Relaxed crystal structures

Ag3ScGeO5 (R-3m), relaxed in r2SCAN:
{"group": "R-3m", "cell": {"a": 6.111, "c": 24.245}, "sites": [["Ag", "18h", 0.1656, 0.8344, 0.4568], ["Sc", "6c", 0, 0, 0.3198], ["Ge", "6c", 0, 0, 0.0717], ["O", "6c", 0, 0, 0.1457], ["O", "6c", 0, 0, 0.3985], ["O", "18h", 0.1603, 0.8397, 0.9492]]}

Ag3ScGeO5 (C2/m), relaxed in r2SCAN:
{"group": "C2/m", "cell": {"a": 5.589, "b": 15.161, "c": 6.518, "beta": 107.91}, "sites": [["Ag", "2a", 0, 0, 0], ["Sc", "4g", 0, 0.1964, 0], ["Ge", "4g", 0, 0.4016, 0], ["Ag", "2d", 0.5, 0, 0.5], ["Ag", "4h", 0.5, 0.1947, 0.5], ["Ag", "4h", 0.5, 0.3984, 0.5], ["O", "4i", 0.4468, 0, 0.1663], ["O", "8j", 0.3985, 0.1911, 0.1622], ["O", "8j", 0.3378, 0.3875, 0.1705]]}

Ag3ScGeO5 (P2/c), relaxed in r2SCAN:
{"group": "P2/a", "cell": {"a": 5.489, "b": 15.365, "c": 6.519, "beta": 107.34}, "sites": [["Ge", "2e", 0.25, 0.0482, 0], ["Ge", "2e", 0.25, 0.2441, 0], ["Sc", "2e", 0.25, 0.4476, 0], ["Sc", "2e", 0.25, 0.657, 0], ["Ag", "2e", 0.25, 0.8511, 0], ["O", "4g", 0.6025, 0.0297, 0.1685], ["O", "4g", 0.5874, 0.2583, 0.1705], ["O", "4g", 0.6449, 0.4506, 0.165], ["O", "4g", 0.6461, 0.6624, 0.1642], ["O", "4g", 0.7047, 0.8535, 0.1681], ["Ag", "2f", 0.75, 0.0446, 0.5], ["Ag", "2f", 0.75, 0.2458, 0.5], ["Ag", "2f", 0.75, 0.4495, 0.5], ["Ag", "2f", 0.75, 0.6603, 0.5], ["Ag", "2f", 0.75, 0.8542, 0.5]]}

Ag3ScGeO5 (C2/m), relaxed in r2SCAN:
{"group": "C2/m", "cell": {"a": 5.384, "b": 9.323, "c": 31.504, "beta": 96.57}, "sites": [["Ag", "2a", 0, 0, 0], ["Ge", "4g", 0, 0.3336, 0], ["O", "4i", 0.4303, 0, 0.0339], ["O", "8j", 0.3205, 0.299, 0.0334], ["Ag", "4i", 0.3987, 0, 0.0997], ["Ag", "8j", 0.3983, 0.3228, 0.0997], ["O", "4i", 0.3672, 0, 0.1654], ["O", "8j", 0.4761, 0.2989, 0.166], ["Ag", "4i", 0.7957, 0, 0.1995], ["Ge", "8j", 0.7965, 0.3335, 0.1993], ["O", "4i", 0.2241, 0, 0.2329], ["O", "8j", 0.1172, 0.2981, 0.2329], ["Ag", "4i", 0.2104, 0, 0.2991], ["Ag", "8j", 0.1915, 0.3273, 0.299], ["O", "4i", 0.2418, 0, 0.3655], ["O", "8j", 0.2436, 0.3339, 0.3655], ["Sc", "4i", 0.5991, 0, 0.3995], ["Sc", "8j", 0.599, 0.3333, 0.3995], ["O", "4i", 0.9552, 0, 0.4336], ["O", "8j", 0.9551, 0.3333, 0.4335], ["Ag", "2c", 0, 0, 0.5], ["Ag", "4h", 0, 0.3333, 0.5]]}

Ag3ScGeO5 (Cm), relaxed in r2SCAN:
{"group": "Cm", "cell": {"a": 5.559, "b": 15.135, "c": 6.527, "beta": 108.22}, "sites": [["Ag", "2a", 0.052, 0, 0.145], ["Sc", "4b", -0.0131, 0.1953, 0.9932], ["Ge", "4b", 0.9888, 0.402, 0.999], ["Ag", "2a", 0.5165, 0, 0.5168], ["Ag", "4b", 0.4828, 0.1947, 0.4944], ["Ag", "4b", 0.488, 0.3976, 0.509], ["O", "2a", 0.4598, 0, 0.1784], ["O", "4b", 0.3853, 0.1917, 0.1577], ["O", "4b", 0.3256, 0.3813, 0.1752], ["O", "2a", 0.5685, 0, 0.8485], ["O", "4b", 0.582, 0.191, 0.832], ["O", "4b", 0.6449, 0.3963, 0.8403]]}

Ag3ScGeO5 (Cmc21), relaxed in r2SCAN:
{"group": "Cmc2_1", "cell": {"a": 15.123, "b": 5.561, "c": 12.448}, "sites": [["Ag", "4a", 0, 0.0115, 0.075], ["Sc", "8b", 0.1952, 0.0027, 0.9957], ["Ge", "8b", 0.4019, 0.0022, -0.001], ["O", "4a", 0, 0.4051, 0.0877], ["O", "8b", 0.1916, 0.3403, 0.0781], ["O", "8b", 0.3813, 0.2753, 0.0866], ["O", "4a", 0, 0.6401, 0.925], ["O", "8b", 0.191, 0.6577, 0.9154], ["O", "8b", 0.3965, 0.7161, 0.9198], ["Ag", "4a", 0, 0.3375, 0.2569], ["Ag", "8b", 0.1962, 0.336, 0.2466], ["Ag", "8b", 0.3979, 0.2967, 0.2538]]}

Ag3ScGeO5 (Cc), relaxed in r2SCAN:
{"group": "Cc", "cell": {"a": 15.143, "b": 5.564, "c": 12.758, "beta": 103.66}, "sites": [["Ag", "4a", 0.015, 0.7545, 0.074], ["Sc", "4a", 0.1988, 0.7483, 1.0053], ["Sc", "4a", 0.8075, 0.7476, 1.004], ["Ge", "4a", 0.4045, 0.7463, 0.0055], ["Ge", "4a", 0.6009, 0.7468, 0.0055], ["O", "4a", 0.0203, 0.1497, 0.0937], ["O", "4a", 0.21, 0.0856, 0.0863], ["O", "4a", 0.8284, 0.0843, 0.0868], ["O", "4a", 0.4019, 0.0173, 0.0952], ["O", "4a", 0.6385, 0.0199, 0.0934], ["O", "4a", 0.9878, 0.3814, 0.9298], ["O", "4a", 0.1779, 0.4016, 0.9247], ["O", "4a", 0.7956, 0.4034, 0.9235], ["O", "4a", 0.3807, 0.4632, 0.9237], ["O", "4a", 0.5921, 0.4614, 0.9265], ["Ag", "4a", 0.053, 0.0784, 0.2613], ["Ag", "4a", 0.2525, 0.0928, 0.2547], ["Ag", "4a", 0.4511, 0.0559, 0.2633], ["Ag", "4a", 0.653, 0.0665, 0.2582], ["Ag", "4a", 0.8574, 0.0647, 0.2567]]}

Ag3ScGeO5 (P-1), relaxed in r2SCAN:
{"group": "P-1", "cell": {"a": 11.142, "b": 8.068, "c": 6.508, "alpha": 96, "beta": 107.74, "gamma": 69.8}, "sites": [["Ag", "2i", 0.7764, 0.0002, 0.1314], ["Ge", "2i", 0.9504, 0.1975, 0.0011], ["Ge", "2i", 0.4517, 0.1951, -0.001], ["Sc", "2i", 0.6522, 0.3927, 1.0039], ["Sc", "2i", 0.1523, 0.3902, -0.0035], ["O", "2i", 0.9818, -0.0011, 0.1716], ["O", "2i", 0.4632, 0.001, 0.1583], ["O", "2i", 0.6072, 0.2334, 0.1818], ["O", "2i", 0.7235, 0.767, 0.182], ["O", "2i", 0.1192, 0.2126, 0.1542], ["O", "2i", 0.2258, 0.786, 0.1536], ["O", "2i", 0.858, 0.3812, 0.1676], ["O", "2i", 0.3507, 0.3844, 0.1582], ["O", "2i", 0.0495, 0.6148, 0.1625], ["O", "2i", 0.5411, 0.6198, 0.1625], ["Ag", "1b", 0, 0, 0.5], ["Ag", "1f", 0.5, 0, 0.5], ["Ag", "2i", 0.9021, 0.3902, 0.5023], ["Ag", "2i", 0.4032, 0.3897, 0.498], ["Ag", "2i", 0.6965, 0.2032, 0.5155], ["Ag", "2i", 0.2025, 0.2022, 0.4848]]}

Ag3ScGeO5 (P21/c), relaxed in r2SCAN:
{"group": "P2_1/a", "cell": {"a": 10.013, "b": 6.562, "c": 8.703, "beta": 110.28}, "sites": [["Sc", "4e", 0.2549, 0.2787, 0.4895], ["Ge", "4e", 0.4424, -0.0159, 0.2679], ["O", "4e", 0.3216, 0.5424, 0.42], ["O", "4e", 0.3376, 0.0167, 0.3915], ["O", "4e", 0.5613, 0.1871, 0.2739], ["O", "4e", 0.5512, 0.766, 0.3033], ["O", "4e", 0.3163, -0.0389, 0.0663], ["Ag", "4e", 0.4315, 0.4629, 0.2557], ["Ag", "4e", 0.6157, 0.3511, 0.0642], ["Ag", "4e", 0.6594, 0.8172, 0.1185]]}

Ag3ScGeO5 (P-1), relaxed in r2SCAN:
{"group": "P-1", "cell": {"a": 8.003, "b": 8.296, "c": 8.763, "alpha": 98.02, "beta": 104.88, "gamma": 92.48}, "sites": [["Ag", "2i", 0.0113, 0.2585, 0.2597], ["Ag", "2i", 0.0113, 0.8874, 0.107], ["Ag", "2i", 0.0128, 0.6075, 0.3915], ["Ag", "2i", 0.3169, 0.8935, 0.9396], ["Ag", "2i", 0.3191, 0.6157, 0.6861], ["Ag", "2i", 0.3306, 0.1347, 0.2059], ["Sc", "2i", 0.2056, 0.0114, 0.5512], ["Sc", "2i", 0.2078, 0.509, 0.0558], ["Ge", "2i", 0.3771, 0.272, 0.8577], ["Ge", "2i", 0.3842, 0.7697, 0.3729], ["O", "2i", 0.0074, 0.1459, 0.4573], ["O", "2i", 0.0076, 0.6429, 0.9504], ["O", "2i", 0.2435, 0.0817, 0.801], ["O", "2i", 0.2489, 0.439, 0.8164], ["O", "2i", 0.2613, 0.9412, 0.3259], ["O", "2i", 0.2587, 0.5835, 0.3019], ["O", "2i", 0.3687, 0.317, 0.0676], ["O", "2i", 0.3813, 0.8173, 0.5791], ["O", "2i", 0.3918, 0.7215, 0.0973], ["O", "2i", 0.3952, 0.2211, 0.6272]]}

Ag3ScGeO5 (Cm), no spin, relaxed in r2SCAN:
{"group": "Cm", "cell": {"a": 5.165, "b": 16.269, "c": 6.514, "beta": 105.51}, "sites": [["Ag", "2a", 0.03, 0, 0.11], ["Ge", "4b", -0.0013, 0.2037, -0.0232], ["Sc", "4b", -0.0041, 0.4032, 0.9669], ["Ag", "2a", 0.5202, 0, 0.4796], ["Ag", "4b", 0.4955, 0.2036, 0.4744], ["Ag", "4b", 0.4959, 0.3839, 0.4847], ["O", "2a", 0.4906, 0, 0.1652], ["O", "4b", 0.3711, 0.2069, 0.1314], ["O", "4b", 0.3892, 0.3713, 0.1509], ["O", "2a", 0.5419, 0, 0.7891], ["O", "4b", 0.6232, 0.2083, 0.8185], ["O", "4b", 0.594, 0.3785, 0.8161]]}
